Relaxed structures: amorphous Ge20Sn6Te74

A learned potential made each cell by melting and quenching, and DFT then relaxed it at 0 K.

A cell of the glass, with its volume free (Ge20Sn6Te74), relaxed in r2SCAN+rVV10:
100
Lattice="15.2463 0 0 0 15.2463 0 0 0 15.2463" pbc="T T T"
Te 14.855 14.928 0.018
Te 4.395 5.408 0.135
Te 4.925 13.037 0.051
Ge 11.525 13.579 0.571
Te 13.497 3.601 0.882
Ge 6.365 10.732 0.934
Te 10.145 8.739 0.992
Te 4.099 9.345 1.177
Te 9.4 12.299 1.465
Te 13.829 12.648 1.461
Te 11.298 0.739 1.631
Te 2.153 3.242 1.629
Ge 11.073 6.377 1.678
Te 13.548 9.064 1.849
Sn 8.729 15.002 1.825
Te 1.611 0.129 2.036
Te 5.401 1.89 2.168
Te 5.873 5.552 2.474
Te 9.447 4.546 2.623
Te 1.929 12.472 2.687
Te 0.718 8.974 3.259
Te 12.6 7.131 3.611
Te 4.159 15.027 3.66
Te 7.66 1.475 3.778
Te 4.483 9.302 3.918
Te 7.147 8.371 4.034
Te 13.426 14.196 4.064
Te 3.875 6.261 4.306
Te 11.34 3.58 4.367
Te 6.311 12.349 4.432
Ge 0.265 12.639 4.685
Te 14.751 4.267 4.79
Te 3.577 3.516 5.193
Sn 0.79 1.513 5.321
Ge 7.851 10.463 5.393
Te 10.356 10.862 5.403
Te 14.897 10.207 5.485
Te 9.425 15.149 6.01
Te 5.027 0.483 6.296
Ge 7.005 14.029 6.273
Ge 1.519 4.548 6.365
Te 9.613 6.987 6.449
Te 13.379 0.745 6.51
Te 7.183 3.6 6.497
Ge 11.101 4.8 6.711
Te 1.605 13.734 6.664
Te 1.801 7.043 7.012
Te 13.476 5.563 7.44
Te 4.476 9.209 7.458
Ge 8.704 1.868 7.65
Sn 11.728 8.877 7.577
Te 13.015 12.089 7.58
Ge 4.343 6.496 7.922
Te 7.115 9.999 7.942
Ge 10.157 12.607 7.899
Ge 14.589 14.119 7.892
Te 1.022 2.743 8.229
Te 7.76 5.711 8.437
Te 10.828 2.99 8.626
Te 7.085 12.871 8.654
Te 3.592 2.95 9.28
Te 7.103 0.72 9.479
Te 3.497 12.398 9.592
Te 10.293 10.416 9.664
Te 12.085 6.77 9.766
Te 11.038 14.691 9.841
Te 15.154 9.978 9.994
Te 15.121 14.442 10.431
Te 3.491 7.041 10.599
Sn 12.662 11.936 10.624
Te 7.926 7.809 10.678
Te 6.5 4.119 10.791
Ge 1.182 12.154 10.776
Ge 9.008 0.133 11.27
Te 2.579 4.463 11.475
Sn 9.26 5.033 11.541
Te 4.906 10.773 11.518
Te 4.143 14.88 11.476
Ge 5.883 6.514 11.612
Te 13.529 2.521 11.755
Te 14.259 6.41 11.756
Ge 14.608 8.921 12.369
Ge 5.481 13.015 12.682
Te 9.513 2.111 12.909
Te 0.711 2.008 12.99
Te 8.117 13.47 12.956
Te 11.707 13.939 13.247
Te 5.124 1.653 13.323
Te 12.582 10.26 13.41
Te 1.098 12.115 13.396
Te 10.53 8.268 13.541
Ge 12.067 1.433 13.834
Te 6.812 9.555 13.76
Te 1.18 6.07 13.889
Te 1.411 9.418 13.934
Ge 6.133 6.917 14.029
Te 8.451 5.754 14.359
Te 12.224 5.631 14.683
Ge 0.556 3.788 14.97
Sn 6.652 0.107 15.051

A cell of the glass, with its volume free (Ge20Sn6Te74), relaxed in r2SCAN+rVV10:
100
Lattice="15.1172 0 0 0 15.1172 0 0 0 15.1172" pbc="T T T"
Te 10.497 8.66 0.22
Te 0.295 9.582 0.289
Ge 8.513 1.81 0.423
Te 11.834 3.934 0.351
Te 6.25 10.507 0.514
Te 9.423 13.017 0.845
Te 7.224 14.688 0.957
Ge 2.438 8.34 1.148
Te 15.009 1.177 1.276
Te 12.91 14.452 1.38
Te 12.439 6.973 1.562
Te 3.769 4.73 1.844
Te 6.904 6.752 2.111
Te 3.901 0.766 2.248
Ge 13.832 9.087 2.336
Te 3.917 10.008 2.476
Te 14.148 3.469 2.628
Ge 9.01 8.316 2.618
Te 9.369 2.805 2.678
Te 11.901 10.824 2.669
Te 1.906 6.439 2.896
Te 4.741 13.328 2.955
Te 0.86 12.386 3.086
Te 7.858 10.573 3.619
Ge 13.356 13.034 3.668
Te 10.49 14.232 3.846
Ge 7.863 0.63 3.878
Te 5.686 2.409 3.936
Sn 1.419 0.186 4
Sn 5.707 8.469 4.235
Te 1.345 3.406 4.406
Te 10.547 7.126 4.486
Ge 11.301 1.723 4.661
Te 14.645 8.246 4.67
Te 6.497 13.591 5.067
Te 7.806 4.019 5.316
Te 13.768 0.315 5.485
Sn 12.144 9.587 5.675
Ge 1.153 11.915 5.666
Te 2.156 9.485 6.091
Ge 14.739 2.663 6.175
Te 8.932 1.43 6.319
Te 4.643 6.1 6.305
Te 8.81 10.392 6.332
Te 12.708 4.215 6.407
Te 9.588 13.59 6.391
Te 8.624 7.596 6.569
Te 2.49 13.905 6.701
Te 4.813 10.179 6.894
Te 13.952 11.949 6.922
Te 4.753 1.834 7.24
Ge 6.103 4.124 7.304
Ge 5.882 7.82 8.002
Ge 15.025 14.447 7.988
Te 12.732 8.129 8.336
Te 15.09 6.461 8.409
Te 0.85 2.264 8.476
Te 12.107 0.705 8.581
Te 9.81 3.927 8.873
Te 2.608 4.906 9.03
Te 7.407 13.215 9.104
Sn 13.369 3.457 9.231
Te 11.043 11.892 9.259
Te 7.346 5.132 9.428
Ge 0.022 10.52 9.422
Te 3.81 11.208 9.439
Te 4.726 0.617 9.789
Te 4.383 7.015 10.128
Sn 10.703 6.995 10.122
Te 1.058 12.974 10.367
Ge 13.045 11.077 10.769
Ge 6.014 11.712 10.756
Te 7.862 0.152 10.943
Ge 0.051 6.83 11.003
Ge 11.641 0.849 11.071
Te 10.69 9.899 11.223
Te 10.302 3.073 11.684
Te 1.602 4.867 11.712
Te 7.027 9.466 11.664
Te 3.668 2.017 11.945
Te 0.781 9.196 11.865
Sn 3.726 9.385 11.959
Te 10.108 14.152 12.239
Te 13.973 1.203 12.33
Te 6.062 3.439 12.281
Te 12.823 6.741 12.266
Ge 14.838 13.812 12.462
Te 5.381 13.433 12.661
Ge 13.345 4.152 13.191
Te 12.985 12.167 13.179
Te 9.542 6.847 13.549
Te 8.539 11.158 13.929
Te 3.406 12.084 14.114
Te 10.824 1.528 14.313
Te 3.83 7.345 14.266
Te 1.571 14.186 14.268
Te 0.363 5.388 14.534
Ge 6.494 7.973 14.62
Te 6.756 3.644 14.914
Te 2.192 3.345 15.036

A cell of the glass, with its volume free (Ge20Sn6Te74), relaxed in r2SCAN+rVV10:
100
Lattice="15.1768 0 0 0 15.1768 0 0 0 15.1768" pbc="T T T"
Sn 0.705 0.346 0.039
Te 0.755 12.259 0.376
Ge 8.464 1.586 0.678
Te 6.129 0.481 0.889
Te 11.41 7.296 1.156
Sn 14.401 4.237 1.383
Te 0.016 8.482 1.41
Te 4.752 6.365 1.482
Te 12.096 13.637 1.836
Sn 10.602 4.381 1.925
Ge 6.786 4.823 1.974
Te 11.366 11.04 2.546
Te 2.692 0.411 2.613
Te 9.912 1.33 2.757
Ge 13.573 6.909 2.823
Te 13.873 1.741 2.883
Te 3.56 10.646 2.979
Te 5.795 2.646 3.054
Te 0.832 13.636 3.318
Te 7.511 12.769 3.364
Te 1.714 4.631 3.527
Te 8.436 5.805 3.706
Ge 1.093 2.117 3.899
Te 6.127 10.3 3.886
Te 4.535 7.029 4.136
Te 13.949 9.475 4.079
Ge 9.665 11.765 4.454
Ge 8.112 2.628 4.603
Te 12.462 4.37 4.614
Te 2.227 11.966 5.056
Ge 4.182 4.53 5.213
Te 9.148 9.301 5.204
Te 0.657 8.071 5.715
Te 13.243 13.629 5.787
Ge 0.441 5.247 5.953
Te 7.341 0.341 6.081
Te 11.411 2.14 6.161
Te 11.327 6.376 6.193
Te 4.172 0.992 6.302
Te 6.817 4.726 6.281
Te 10.564 13.439 6.286
Te 1.26 1.249 6.35
Ge 5.409 12.748 6.776
Te 2.776 5.672 7.392
Te 12.508 10.033 7.378
Te 3.829 10.442 7.411
Ge 7.904 9.578 7.512
Te 5.587 8.317 7.604
Ge 14.247 8.126 7.896
Ge 13.844 12.311 7.998
Ge 7.698 1.81 8.189
Te 9.888 3.397 8.168
Te 7.618 12.027 8.269
Te 12.956 5.934 8.388
Te 1.2 12.907 8.385
Te 5.492 3.378 8.489
Te 4.32 14.47 8.633
Te 1.233 3.455 8.809
Ge 11.148 0.991 8.966
Te 9.308 8.239 9.289
Te 6.914 5.576 9.588
Te 14.707 1.105 9.732
Te 8.555 0.118 10.041
Te 0.534 8.432 9.985
Te 10.993 10.599 9.988
Sn 2.57 10.845 10.07
Te 12.543 13.206 10.096
Te 12.369 2.487 10.829
Te 0.693 5.181 11.042
Te 4.934 12.413 11.019
Sn 7.073 9.689 11.128
Te 4.037 7.948 11.26
Ge 15.161 13.997 11.347
Te 9.96 4.276 11.477
Te 9.071 11.816 11.847
Ge 5.924 6.196 11.926
Te 5.569 2.129 12.017
Te 11.791 7.302 12.023
Sn 8.38 2.122 12.064
Ge 14.062 8.822 12.306
Te 0.586 2.779 12.466
Te 2.438 0.096 12.807
Te 1.08 11.257 12.792
Ge 3.267 12.815 12.979
Te 7.779 7.535 13.272
Te 13.382 14.893 13.347
Te 4.73 4.349 13.362
Te 9.644 0.363 13.876
Te 3.743 8.488 13.929
Te 0.015 6.903 14.088
Te 12.277 10.544 14.08
Te 7.011 13.733 14.082
Ge 12.593 6.215 14.215
Te 6.159 9.801 14.344
Te 12.409 3.628 14.469
Te 9.663 11.408 14.577
Ge 13.402 12.794 14.899
Te 8.263 4.139 15.048
Te 1.56 3.344 15.062
Te 4.701 12.425 15.161

A cell of the glass, with its volume free (Ge20Sn6Te74), relaxed in r2SCAN+rVV10:
100
Lattice="15.2003 0 0 0 15.2003 0 0 0 15.2003" pbc="T T T"
Te 4.763 9.185 0.028
Ge 2.219 8.651 0.15
Ge 13.654 1.012 0.368
Te 7.234 3.379 0.607
Sn 13.891 5.442 0.64
Ge 7.787 0.834 0.862
Te 3.14 3.108 0.862
Te 7.419 11.955 0.852
Te 5.187 0.212 0.967
Te 8.634 7.833 1.158
Te 13.583 11.852 1.274
Te 11.35 8.279 1.426
Te 11.225 4.182 1.639
Te 5.298 6.325 1.683
Te 0.397 14.976 1.69
Te 11.502 1.428 1.838
Te 11.194 13.234 2.042
Te 3.491 11.602 2.18
Sn 2.35 5.683 2.299
Ge 5.601 13.139 2.286
Ge 1.459 2.01 2.596
Ge 4.995 2.491 2.749
Te 1.841 8.787 2.725
Sn 7.927 10.011 2.785
Te 8.752 0.059 3.125
Sn 14.22 8.192 3.114
Te 14.869 3.769 3.159
Ge 5.666 4.884 3.846
Te 2.2 13.035 4.181
Te 10.06 10.862 4.341
Te 8.148 5.57 4.369
Te 3.189 1.503 4.527
Te 5.975 9.107 4.567
Te 6.381 13.997 4.629
Te 14.097 10.533 4.826
Te 13.35 14.609 4.943
Te 12.268 4.957 5.333
Te 3.673 5.719 5.339
Te 10.677 2.549 5.447
Te 14.932 6.624 5.477
Te 10.422 8.528 5.8
Te 6.411 2.515 6.122
Te 4.099 12.934 6.152
Ge 8.575 3.894 6.284
Te 2.403 9.808 6.505
Te 0.389 15.081 6.53
Ge 15.132 8.956 6.634
Ge 3.269 3.457 6.77
Te 6.591 10.603 6.801
Te 9.653 13.826 6.763
Ge 12.088 14.717 7.221
Sn 12.098 10.857 7.404
Te 0.741 4.101 7.604
Ge 8.624 9.118 7.637
Te 0.297 12.567 7.769
Te 12.248 2.061 8.01
Te 11.818 5.788 8.067
Te 6.485 0.414 8.226
Ge 9.319 5.036 8.399
Te 3.928 8.753 8.665
Ge 9.521 1.338 8.846
Te 7.64 7.02 8.81
Te 14.057 9.353 8.951
Te 5.013 4.36 9.074
Te 2.639 0.579 9.184
Ge 9.078 12.96 9.198
Te 13.1 13.22 9.168
Ge 0.966 2.567 9.649
Te 9.94 10.478 9.571
Te 6.573 13.002 9.733
Ge 4.869 1.812 9.829
Te 2.049 7.445 10.235
Te 2.721 11.541 10.287
Te 13.928 1.404 10.438
Te 9.159 3.494 10.505
Te 10.345 14.656 10.709
Ge 3.47 5.365 10.966
Te 6.085 9.542 11.061
Te 12.989 5.618 11.173
Te 0.912 13.114 11.663
Te 1.782 3.63 11.871
Sn 12.123 3.043 12.221
Te 5.568 1.672 12.332
Te 7.289 5.912 12.438
Te 4.826 14.199 12.41
Te 4.055 10.726 12.74
Te 7.725 8.58 13.042
Te 4.621 5.741 13.316
Te 14.094 8.887 13.473
Te 10.471 11.327 13.532
Te 11.945 6.604 13.555
Te 2.351 14.469 13.641
Te 13.015 14.614 13.59
Te 8.789 15.145 13.829
Te 14.496 3.068 14.205
Te 1.001 10.671 14.198
Te 1.55 6.276 14.467
Te 9.53 4.632 14.629
Ge 10.802 13.673 14.654
Ge 12.318 10.147 14.962

A cell of the glass, with its volume free (Ge20Sn6Te74), relaxed in r2SCAN+rVV10:
100
Lattice="15.2113 0 0 0 15.2113 0 0 0 15.2113" pbc="T T T"
Te 11.706 1.188 0.07
Te 15.101 0.809 0.221
Ge 2.583 6.855 0.173
Te 9.714 12.432 0.197
Te 5.421 8.739 0.44
Te 0.475 5.158 0.619
Te 14.034 12.074 0.573
Te 9.01 1.762 0.733
Sn 8.885 4.894 0.945
Te 9.632 8.104 0.923
Te 2.989 13.139 0.897
Te 5.15 5.213 1.184
Te 7.556 13.853 1.19
Te 5.309 2.427 1.592
Sn 1.11 10.853 2.106
Te 11.655 5.099 2.191
Ge 12.094 2.501 2.278
Sn 13.904 14.404 2.393
Te 6.463 11.618 2.503
Te 14.302 8.449 2.823
Te 11.938 10.956 3.103
Te 2.674 14.871 3.069
Te 1.752 7.139 3.292
Sn 8.931 9.624 3.374
Te 11.225 13.656 3.367
Te 14.293 2.047 3.703
Te 4.274 5.543 3.856
Te 6.251 8.237 3.919
Te 10.296 1.567 3.953
Te 2.762 3.06 3.956
Te 7.835 4.31 4.307
Te 0.608 13.459 4.327
Te 6.706 0.071 4.475
Te 3.429 10.655 4.465
Ge 10.438 4.819 4.626
Sn 15.047 5.305 4.753
Ge 6.875 12.734 4.87
Te 10.234 7.507 5.235
Ge 14.758 9.309 5.215
Ge 7.719 6.691 5.347
Ge 12.402 1.795 5.548
Te 13.468 11.55 5.587
Ge 4.866 12.033 6.163
Te 9.103 12.17 6.201
Ge 1.677 9.973 6.264
Te 1.948 4.102 6.44
Te 12.27 4.14 6.776
Te 13.857 7.38 6.793
Te 6.141 0 7.196
Te 3.596 14.006 7.251
Te 13.016 15.175 7.293
Te 0.244 1.347 7.39
Te 2.816 7.936 7.411
Te 9.027 1.67 7.69
Te 5.683 10.101 7.737
Te 0.53 11.765 7.732
Te 6.903 6.656 7.804
Te 5.297 4.333 8.028
Ge 8.026 11.085 8.329
Ge 14.042 3.261 8.571
Ge 0.574 7.381 8.57
Te 11.862 10.368 8.653
Te 9.473 8.999 9.034
Ge 7.325 3.126 9.16
Te 3.737 1.798 9.251
Te 0.743 4.9 9.551
Te 10.755 13.777 9.777
Ge 10.422 1.195 9.874
Te 9.063 4.9 10.037
Te 7.506 12.815 10.243
Te 0.34 9.114 10.519
Te 4.887 11.65 10.514
Te 6.126 1.33 10.699
Te 12.621 2.528 10.683
Te 12.108 6.68 10.655
Ge 12.926 9.14 10.7
Te 14.444 14.994 11.424
Te 4.093 8.611 11.453
Te 2.121 2.541 11.577
Te 9.069 1.213 12.157
Sn 15.021 6.409 12.219
Te 1.168 13.153 12.196
Te 12.082 13.757 12.206
Ge 8.919 3.836 12.394
Te 7.868 7.287 12.376
Te 2.961 6.262 12.648
Te 12.791 10.234 13.087
Te 3.232 0.612 13.174
Te 6.586 4.869 13.215
Ge 10.942 7.348 13.154
Te 4.587 12.326 13.233
Te 8.448 11.111 13.345
Te 15.003 3.718 13.53
Ge 3.988 9.846 13.743
Te 10.884 4.705 13.868
Te 5.62 1.8 14.101
Te 13.468 7.874 14.438
Ge 7.776 8.849 14.491
Te 1.555 9.512 14.622
Ge 0.722 13.641 14.749

A cell of the glass, with its volume free (Ge20Sn6Te74), relaxed in r2SCAN+rVV10:
100
Lattice="15.0432 0 0 0 15.0432 0 0 0 15.0432" pbc="T T T"
Ge 3.403 9.611 0.341
Sn 11.213 11.96 0.631
Te 7.017 13.926 0.638
Te 0.253 7.293 0.712
Te 1.991 13.223 1.407
Te 1.282 10.57 1.537
Ge 7.035 2.211 1.575
Te 14.231 4.275 1.719
Te 12.232 8.077 2.019
Te 5.358 9.197 2.038
Te 6.567 4.986 2.085
Te 9.748 2.449 2.158
Te 10.363 5.216 2.18
Ge 4.065 4.149 2.253
Te 10.691 14.212 2.434
Te 8.92 10.476 2.603
Ge 8.368 13.078 2.732
Te 13.476 1.706 2.79
Te 13.073 10.963 2.973
Te 4.395 13.534 3.038
Te 1.593 1.576 3.426
Te 2.655 5.9 3.547
Te 4.353 2.07 3.802
Ge 0.751 4.11 3.808
Ge 4.688 11.018 3.858
Te 13.272 13.669 4.146
Ge 12.672 7.246 4.428
Ge 10.867 10.798 4.428
Ge 7.168 4.789 4.714
Te 11.602 4.872 4.771
Te 7.048 13.912 4.813
Te 8.402 7.125 5.116
Te 2.844 9.658 5.228
Te 8.619 2.75 5.424
Te 0.71 13.079 5.411
Te 15.033 7.141 5.586
Te 6.607 11.084 5.634
Te 5.717 8.219 5.719
Te 13.116 1.552 5.925
Ge 14.411 4.478 5.958
Te 11.309 8.804 6.051
Te 10.708 12.754 6.215
Ge 0.648 0.861 6.36
Te 5.326 4.697 6.586
Te 14.339 10.952 6.603
Te 5.259 0.787 7.24
Te 1.523 3.519 7.413
Ge 6.987 2.767 7.581
Te 9.163 5.83 7.553
Te 3.498 13.009 7.74
Te 2.602 7.119 7.857
Sn 2.902 10.204 8.086
Te 9.195 11.297 8.062
Sn 7.09 13.704 8.341
Ge 5.436 7.114 8.521
Te 9.383 0.515 8.593
Te 12.662 3.568 8.682
Te 12.396 14.686 8.729
Te 0.191 15 8.944
Te 8.075 7.717 9.129
Te 0.333 10.752 9.176
Ge 15.019 2.574 9.376
Te 11.358 10.158 9.492
Te 13.899 7.75 9.581
Te 5.034 9.631 9.825
Te 3.764 1.543 9.98
Te 7.884 3.771 10.153
Ge 3.862 13.96 10.187
Te 2.254 6.381 10.531
Te 4.857 5.151 10.679
Te 12.368 5.584 10.652
Ge 8.669 1.314 11.084
Te 6.234 13.532 11.153
Te 13.196 13.85 11.411
Te 8.204 10.423 11.726
Sn 11.043 11.955 11.685
Te 11.092 2.334 11.893
Te 0.422 2.987 11.931
Ge 3.536 8.503 11.935
Sn 10.064 8.164 12.039
Te 2.011 13.563 12.031
Ge 14.242 8.496 12.095
Ge 2.327 1.148 12.183
Te 1.31 10.062 12.295
Ge 7.977 4.424 12.73
Te 6.492 6.584 12.916
Te 14.07 6.241 13.434
Te 12.288 9.877 13.371
Te 4.468 11.239 13.573
Te 7.199 2.169 13.904
Te 10.215 5.092 13.914
Te 9.258 13.781 13.869
Te 7.049 10.245 14.268
Sn 10.3 1.392 14.436
Te 2.843 7.108 14.621
Te 13.702 13.38 14.574
Te 3.151 1.074 14.659
Te 8.74 7.486 14.702
Te 3.379 3.878 14.772
Te 13.362 1.008 14.923
